Relaxed surfaces of TmMnO3 (Pnma)

Miller indices refer to the conventional cell with roughly a = 5.8 Å, b = 7.3 Å, c = 5.2 Å. A slab's termination, or an adsorbate's site, needn't be the most stable one. Unless it was free, the lattice is the bulk crystal's, which may come from another functional.

A (100) slab with H added as an adsorbate (1 H, 8 Mn, 24 O and 8 Tm atoms, net moment 33 μB), relaxed in r2SCAN+U with the first 12 atoms held:
41
Lattice="5.2055 0 0 0 7.3198 0 0 0 25.9465" pbc="T T F"
O 0.868 3.85 6.582
O 0.868 7.129 6.585
Tm 0.09 1.831 7.126
O 3.17 5.491 7.11
Mn 2.519 3.737 7.434
Mn 2.519 7.245 7.434
O 2.116 1.831 7.632
Tm 0.019 5.489 7.785
O 4.13 0.411 8.406
O 4.13 3.251 8.403
O 1.609 4.077 9.316
O 1.609 6.908 9.319
Tm 2.761 1.828 9.804
O 4.576 5.488 9.988
Mn 0.022 3.679 10.271
Mn 0.023 7.301 10.273
O 0.654 1.834 10.48
Tm 2.533 5.488 10.795
O 3.671 0.418 11.296
O 3.672 3.232 11.293
O 1.076 6.908 12.143
O 1.058 4.088 12.16
Tm 5.121 1.836 12.643
O 3.279 5.477 12.949
Mn 2.62 0.022 13.179
Mn 2.618 3.644 13.179
O 1.941 1.849 13.474
Tm 0.174 5.509 13.64
O 4.196 0.459 14.151
O 4.192 3.194 14.183
O 1.505 4.062 15.036
O 1.55 6.897 14.951
Tm 2.698 1.849 15.627
O 4.686 5.475 15.796
Mn 5.102 0.088 16.014
Mn 5.095 3.655 16.03
Tm 2.658 5.533 16.3
O 0.693 1.927 16.704
O 3.347 0.216 16.909
O 3.442 3.479 16.908
H 0.622 1.907 17.665

A (100) slab with H added as an adsorbate (1 H, 8 Mn, 24 O and 8 Tm atoms, net moment 33 μB), relaxed in r2SCAN+U with the first 12 atoms held:
41
Lattice="5.2055 0 0 0 7.3198 0 0 0 25.9465" pbc="T T F"
O 0.868 3.85 6.582
O 0.868 7.129 6.585
Tm 0.09 1.831 7.126
O 3.17 5.491 7.11
Mn 2.519 3.737 7.434
Mn 2.519 7.245 7.434
O 2.116 1.831 7.632
Tm 0.019 5.489 7.785
O 4.13 0.411 8.406
O 4.13 3.251 8.403
O 1.609 4.077 9.316
O 1.609 6.908 9.319
Tm 2.76 1.83 9.811
O 4.579 5.485 9.991
Mn 0.023 3.672 10.273
Mn 0.022 7.308 10.273
O 0.66 1.834 10.509
Tm 2.533 5.49 10.78
O 3.676 0.422 11.296
O 3.679 3.228 11.304
O 1.075 4.081 12.131
O 1.068 6.898 12.12
Tm 5.124 1.831 12.682
O 3.258 5.49 12.938
Mn 2.611 0.015 13.191
Mn 2.621 3.656 13.19
O 1.972 1.837 13.496
Tm 0.17 5.491 13.545
O 4.194 0.392 14.158
O 4.212 3.3 14.167
O 1.438 6.783 14.928
O 1.436 4.14 14.972
Tm 2.655 1.84 15.709
Mn 5.136 0.072 16.062
Mn 5.16 3.593 16.055
O 0.665 1.857 16.433
Tm 2.456 5.506 16.413
O 3.372 0.085 16.82
O 3.439 3.601 16.801
O 0.467 5.428 17.25
H 0.104 5.402 18.141

A (100) slab with H added as an adsorbate (1 H, 8 Mn, 24 O and 8 Tm atoms, net moment 33 μB), relaxed in r2SCAN+U with the first 12 atoms held:
41
Lattice="5.2055 0 0 0 7.3198 0 0 0 25.9465" pbc="T T F"
O 0.868 3.85 6.582
O 0.868 7.129 6.585
Tm 0.09 1.831 7.126
O 3.17 5.491 7.11
Mn 2.519 3.737 7.434
Mn 2.519 7.245 7.434
O 2.116 1.831 7.632
Tm 0.019 5.489 7.785
O 4.13 0.411 8.406
O 4.13 3.251 8.403
O 1.609 4.077 9.316
O 1.609 6.908 9.319
Tm 2.758 1.837 9.803
O 4.582 5.49 9.99
Mn 0.024 3.682 10.281
Mn 0.024 7.305 10.272
O 0.652 1.835 10.49
Tm 2.534 5.486 10.786
O 3.671 0.433 11.279
O 3.669 3.244 11.299
O 1.072 4.083 12.173
O 1.058 6.891 12.162
Tm 5.12 1.83 12.657
O 3.291 5.515 12.925
Mn 2.635 0.016 13.14
Mn 2.628 3.658 13.187
O 1.959 1.815 13.441
Tm 0.164 5.499 13.674
O 4.19 0.429 14.152
O 4.206 3.232 14.165
O 1.649 4.151 14.979
O 1.511 6.955 15.055
Tm 2.554 1.753 15.609
O 4.678 5.51 15.862
Mn 5.148 3.521 15.999
Mn 5.096 0.07 16.065
Tm 2.642 5.574 16.306
O 0.609 1.747 16.485
O 3.42 0.238 16.917
O 3.197 3.458 17.128
H 3.362 3.032 17.974

A (100) slab (8 Mn, 24 O and 8 Tm atoms, net moment 32 μB), relaxed in r2SCAN+U with the first 12 atoms held:
40
Lattice="5.2055 0 0 0 7.3198 0 0 0 25.9465" pbc="T T F"
O 0.868 3.85 6.582
O 0.868 7.129 6.585
Tm 0.09 1.831 7.126
O 3.17 5.491 7.11
Mn 2.519 3.737 7.434
Mn 2.519 7.245 7.434
O 2.116 1.831 7.632
Tm 0.019 5.489 7.785
O 4.13 0.411 8.406
O 4.13 3.251 8.403
O 1.609 4.077 9.316
O 1.609 6.908 9.319
Tm 2.758 1.83 9.804
O 4.582 5.491 9.995
Mn 0.022 3.678 10.273
Mn 0.022 7.304 10.273
O 0.651 1.832 10.488
Tm 2.532 5.492 10.788
O 3.67 0.42 11.286
O 3.669 3.242 11.286
O 1.066 4.079 12.162
O 1.067 6.902 12.161
Tm 5.135 1.832 12.659
O 3.255 5.491 12.958
Mn 2.625 0.018 13.174
Mn 2.625 3.644 13.174
O 1.98 1.831 13.451
Tm 0.156 5.491 13.643
O 4.212 0.415 14.13
O 4.211 3.247 14.131
O 1.527 4.071 15.042
O 1.529 6.91 15.041
Tm 2.624 1.832 15.662
O 4.719 5.491 15.816
Mn 5.123 0.077 16.013
Mn 5.122 3.586 16.014
O 0.568 1.831 16.334
Tm 2.694 5.492 16.322
O 3.471 0.192 16.864
O 3.47 3.471 16.864
